Relaxed surfaces of Y2SiO5 (P21/c)

Miller indices refer to the conventional cell with roughly a = 9.0 Å, b = 6.9 Å, c = 6.6 Å, beta = 106.7°. A slab's termination, or an adsorbate's site, needn't be the most stable one. Unless it was free, the lattice is the bulk crystal's, which may come from another functional.

A (100) slab (40 O, 8 Si and 16 Y atoms), relaxed in r2SCAN:
64
Lattice="6.6899 0 0 0 6.8777 0 0 0 30.8795" pbc="T T F"
O 1.974 4.876 7.731
O 5.319 5.441 7.731
O 0.777 0.532 7.764
O 4.122 2.907 7.764
Y 5.271 0.752 7.991
Y 1.926 2.687 7.991
Si 5.146 4.018 8.419
Si 1.801 6.299 8.419
O 3.112 0.443 8.542
O 6.457 2.996 8.542
O 5.317 0.803 10.14
O 1.972 2.636 10.14
O 4.89 4.284 10.066
O 1.545 6.033 10.066
Y 3.091 0.835 10.85
Y 6.436 2.604 10.85
Y 2.765 4.323 11.327
Y 6.11 5.993 11.327
O 0.915 0.945 12.098
O 4.26 2.494 12.098
O 0.579 4.256 12.079
O 3.924 6.061 12.079
O 2.81 3.933 13.628
O 6.155 6.384 13.628
Si 0.695 0.611 13.694
Si 4.04 2.828 13.694
O 5.197 3.771 14.34
O 1.852 6.546 14.34
Y 0.738 4.399 14.372
Y 4.083 5.917 14.372
O 3.76 1.513 14.551
O 0.415 1.926 14.551
O 6.275 4.951 16.328
O 2.93 5.365 16.328
O 4.838 0.332 16.54
Y 2.607 0.96 16.508
Y 5.951 2.478 16.508
O 1.493 3.107 16.54
Si 2.65 4.049 17.186
Si 5.995 6.267 17.186
O 0.535 0.494 17.251
O 3.879 2.945 17.251
O 2.766 0.817 18.8
O 6.111 2.622 18.8
O 2.43 4.384 18.781
O 5.775 5.933 18.781
Y 0.58 0.884 19.552
Y 3.925 2.555 19.552
Y 0.254 4.274 20.029
Y 3.599 6.043 20.029
O 4.718 4.242 20.739
O 1.373 6.075 20.739
O 5.145 0.845 20.813
O 1.8 2.594 20.813
O 0.233 3.882 22.337
O 3.578 6.435 22.337
Si 4.889 0.579 22.46
Si 1.544 2.86 22.46
Y 4.764 4.191 22.888
Y 1.419 6.125 22.888
O 1.371 1.437 23.148
O 4.716 2.002 23.148
O 2.568 3.97 23.116
O 5.913 6.346 23.116

A (10-1) slab (40 O, 8 Si and 16 Y atoms), relaxed in r2SCAN:
64
Lattice="6.8777 0 0 0 9.6412 0 0 0 26.7805" pbc="T T F"
O 6.22 7.61 7.705
O 2.034 8.499 7.974
O 3.255 1.525 8.278
O 4.282 4.194 8.28
O 0.773 4.252 8.536
Y 4.12 8.925 8.462
Si 0.561 8.268 8.61
Y 5.964 5.638 8.784
Si 4.064 2.732 9.019
O 6.708 9.618 9.203
Y 0.999 2.171 9.253
Y 2.508 5.382 9.269
O 4.154 6.878 9.407
O 5.451 2.206 9.64
O 0.805 7.051 9.747
O 2.904 3.222 10.124
O 3.958 9.247 10.623
O 1.502 0.786 11.105
O 5.924 5.492 11.158
O 0.357 3.063 11.324
Y 5.97 0.776 11.419
O 2.604 5.647 11.476
Y 4.281 7.126 11.643
Si 2.846 0.185 11.718
Si 6.271 4.151 12.059
Y 0.843 6.859 12.149
Y 2.47 3.534 12.305
O 6.05 8.305 12.316
O 3.793 1.263 12.468
O 2.531 8.469 12.609
O 4.926 3.546 12.656
O 0.468 4.766 13.149
O 6.41 1.019 13.631
O 1.952 2.239 14.125
O 4.347 6.958 14.171
O 3.085 4.522 14.312
Y 4.407 2.252 14.475
O 0.828 7.122 14.464
Y 6.035 8.568 14.632
Si 0.607 1.634 14.722
Si 4.032 5.6 15.062
Y 2.597 8.301 15.137
O 4.274 0.139 15.305
Y 0.908 5.01 15.361
O 6.521 2.723 15.457
O 0.954 0.293 15.623
O 5.375 5 15.675
O 2.92 6.18 16.157
O 3.974 2.563 16.656
O 6.072 8.376 17.034
O 1.426 3.58 17.141
O 2.723 8.549 17.374
Y 4.369 0.403 17.512
Y 5.879 3.614 17.527
O 0.169 5.808 17.578
Si 2.813 3.053 17.762
Y 0.914 0.148 17.997
O 6.105 1.534 18.245
Si 6.317 7.159 18.17
Y 2.758 6.501 18.319
O 2.596 1.592 18.501
O 3.623 4.261 18.503
O 4.844 6.927 18.806
O 0.658 7.817 19.076

A (10-2) slab (80 O, 16 Si and 32 Y atoms), relaxed in r2SCAN:
128
Lattice="6.8777 0 0 0 17.4643 0 0 0 29.1618" pbc="T T F"
O 2.997 1.469 7.609
O 0.442 10.201 7.609
O 4.498 3.563 8.642
O 5.819 12.295 8.642
Si 4.111 1.945 8.664
Si 6.206 10.678 8.664
Y 1.135 1.471 8.771
Y 2.304 10.203 8.771
O 5.472 1.053 8.878
O 0.92 3.629 8.895
O 4.845 9.785 8.878
O 2.519 12.362 8.895
O 6.418 6.997 9.197
O 3.899 15.729 9.197
Y 6.109 4.808 9.546
Y 4.207 13.54 9.546
O 2.09 8.041 9.729
O 1.348 16.773 9.729
Y 2.702 4.351 9.912
Y 0.737 13.083 9.912
O 3.067 2.028 10.012
O 0.372 10.76 10.012
Si 0.728 7.331 10.284
Si 2.71 16.063 10.284
Y 4.573 8.053 10.378
Y 5.744 16.785 10.378
O 4.294 5.795 10.528
O 6.023 14.527 10.528
O 1.073 5.827 10.905
O 2.366 14.559 10.905
O 0.388 1.499 10.985
O 3.051 10.231 10.985
O 6.724 8.208 11.38
O 3.592 16.94 11.38
O 5.982 3.844 11.715
O 4.335 12.576 11.715
Y 2.512 1.596 12.107
Si 6.315 2.257 12.069
O 2.682 3.869 12.085
Y 0.927 10.329 12.107
Si 4.001 10.989 12.069
O 0.757 12.602 12.085
O 4.991 1.42 12.384
O 5.326 10.152 12.384
O 3.985 7.552 12.535
O 6.331 16.284 12.535
Y 4.316 5.237 12.733
Y 6 13.969 12.733
Y 0.892 4.793 13.106
Y 2.547 13.525 13.106
O 0.512 2.466 13.301
O 2.927 11.199 13.301
O 1.501 8.471 13.396
O 1.938 17.203 13.396
Si 2.856 7.71 13.741
Y 5.953 8.343 13.723
Si 0.583 16.442 13.741
Y 4.364 17.075 13.723
O 6.078 6.071 13.798
O 4.239 14.803 13.798
O 2.552 6.127 14.113
O 0.887 14.859 14.113
O 3.122 1.817 14.32
O 0.317 10.55 14.32
O 3.755 8.493 14.842
O 6.561 17.225 14.842
O 4.326 4.183 15.048
O 5.991 12.915 15.048
Y 0.925 1.967 15.439
Si 4.022 2.601 15.42
O 0.8 4.239 15.364
Y 2.514 10.699 15.439
Si 6.294 11.333 15.42
O 2.639 12.971 15.364
O 5.377 1.84 15.766
O 4.94 10.572 15.766
O 6.366 7.844 15.861
O 3.951 16.576 15.861
Y 5.986 5.517 16.056
Y 4.331 14.249 16.056
Y 2.562 5.073 16.429
Y 0.877 13.805 16.429
O 2.892 2.758 16.627
O 0.546 11.491 16.627
O 1.552 0.159 16.777
O 1.887 8.891 16.777
O 4.196 6.441 17.077
Si 0.562 8.054 17.093
Y 4.366 8.714 17.055
O 6.12 15.173 17.077
Si 2.877 16.786 17.093
Y 5.95 17.446 17.055
O 0.896 6.467 17.447
O 2.543 15.199 17.447
O 0.153 2.103 17.782
O 3.285 10.835 17.782
O 3.827 0.079 18.177
O 6.49 8.811 18.177
O 5.805 4.483 18.257
O 4.512 13.215 18.257
O 2.584 4.515 18.634
O 0.855 13.247 18.634
Y 2.305 2.258 18.784
Y 1.134 10.99 18.784
Si 6.149 2.979 18.878
Si 4.167 11.711 18.878
O 3.811 8.282 19.15
O 6.505 17.014 19.15
Y 4.176 5.959 19.25
Y 6.14 14.691 19.25
O 4.787 2.27 19.433
O 5.529 11.002 19.433
Y 0.768 5.502 19.616
Y 2.671 14.234 19.616
O 0.46 3.314 19.965
O 2.979 12.046 19.965
O 2.033 0.526 20.284
O 5.958 6.681 20.266
O 1.406 9.258 20.284
O 4.358 15.413 20.266
Y 4.574 0.108 20.391
Y 5.742 8.84 20.391
O 2.38 6.748 20.52
Si 2.767 8.365 20.498
O 1.059 15.48 20.52
Si 0.672 17.097 20.498
O 6.436 0.11 21.553
O 3.881 8.842 21.553

A (100) slab (60 O, 12 Si and 24 Y atoms), relaxed in r2SCAN with the first 36 atoms held:
96
Lattice="6.6899 0 0 0 6.8777 0 0 0 39.5726" pbc="T T F"
O 3.751 1.506 14.536
O 0.406 1.933 14.536
O 6.284 4.945 16.343
O 2.939 5.372 16.343
O 4.848 0.335 16.527
Y 2.617 0.959 16.514
Y 5.962 2.48 16.514
O 1.503 3.104 16.527
O 0.544 0.49 17.249
O 3.889 2.949 17.249
Si 2.655 4.046 17.182
Si 6 6.271 17.182
O 2.773 0.819 18.797
O 6.118 2.619 18.797
O 2.426 4.367 18.783
O 5.771 5.949 18.783
Y 0.596 0.862 19.557
Y 3.941 2.577 19.557
Y 0.228 4.301 20.016
Y 3.573 6.016 20.016
O 5.088 0.928 20.79
O 1.743 2.511 20.79
O 4.741 4.258 20.775
O 1.396 6.058 20.775
O 0.28 3.929 22.324
O 3.625 6.387 22.324
Si 4.859 0.607 22.391
Si 1.514 2.832 22.391
O 2.666 3.774 23.046
O 6.01 6.543 23.046
Y 4.897 4.398 23.058
Y 1.552 5.919 23.058
O 1.23 1.506 23.229
O 4.575 1.933 23.229
O 3.763 4.945 25.036
O 0.418 5.372 25.036
O 1.973 4.875 7.729
O 5.318 5.441 7.729
O 0.776 0.531 7.762
O 4.121 2.908 7.762
Y 5.269 0.752 7.99
Y 1.924 2.687 7.99
Si 5.145 4.018 8.417
Si 1.8 6.298 8.417
O 3.111 0.442 8.542
O 6.456 2.997 8.542
O 5.315 0.803 10.139
O 1.97 2.636 10.139
O 4.888 4.284 10.064
O 1.543 6.032 10.064
Y 3.088 0.836 10.849
Y 6.433 2.603 10.849
Y 2.763 4.323 11.325
Y 6.108 5.993 11.325
O 0.915 0.939 12.095
O 4.26 2.5 12.095
O 0.576 4.255 12.076
O 3.921 6.061 12.076
O 2.806 3.934 13.627
O 6.151 6.382 13.627
Si 0.691 0.61 13.692
Si 4.036 2.829 13.692
O 5.189 3.774 14.345
O 1.844 6.543 14.345
Y 0.731 4.396 14.365
Y 4.076 5.92 14.365
O 2.325 0.335 25.227
Y 0.093 0.957 25.207
Y 3.438 2.482 25.207
O 5.67 3.104 25.227
O 4.708 0.495 25.945
O 1.363 2.943 25.945
Si 0.133 4.049 25.88
Si 3.478 6.268 25.88
O 0.248 0.816 27.496
O 3.593 2.622 27.496
O 6.599 4.378 27.477
O 3.254 5.939 27.477
Y 4.751 0.885 28.248
Y 1.406 2.554 28.248
Y 4.426 4.275 28.724
Y 1.081 6.042 28.724
O 2.199 4.242 29.433
O 5.544 6.075 29.433
O 2.626 0.846 29.509
O 5.971 2.593 29.509
O 4.403 3.881 31.031
O 1.058 6.436 31.031
Si 2.369 0.579 31.155
Si 5.714 2.86 31.155
Y 2.245 4.191 31.582
Y 5.59 6.126 31.582
O 5.541 1.437 31.844
O 2.196 2.002 31.844
O 0.048 3.97 31.811
O 3.393 6.347 31.811
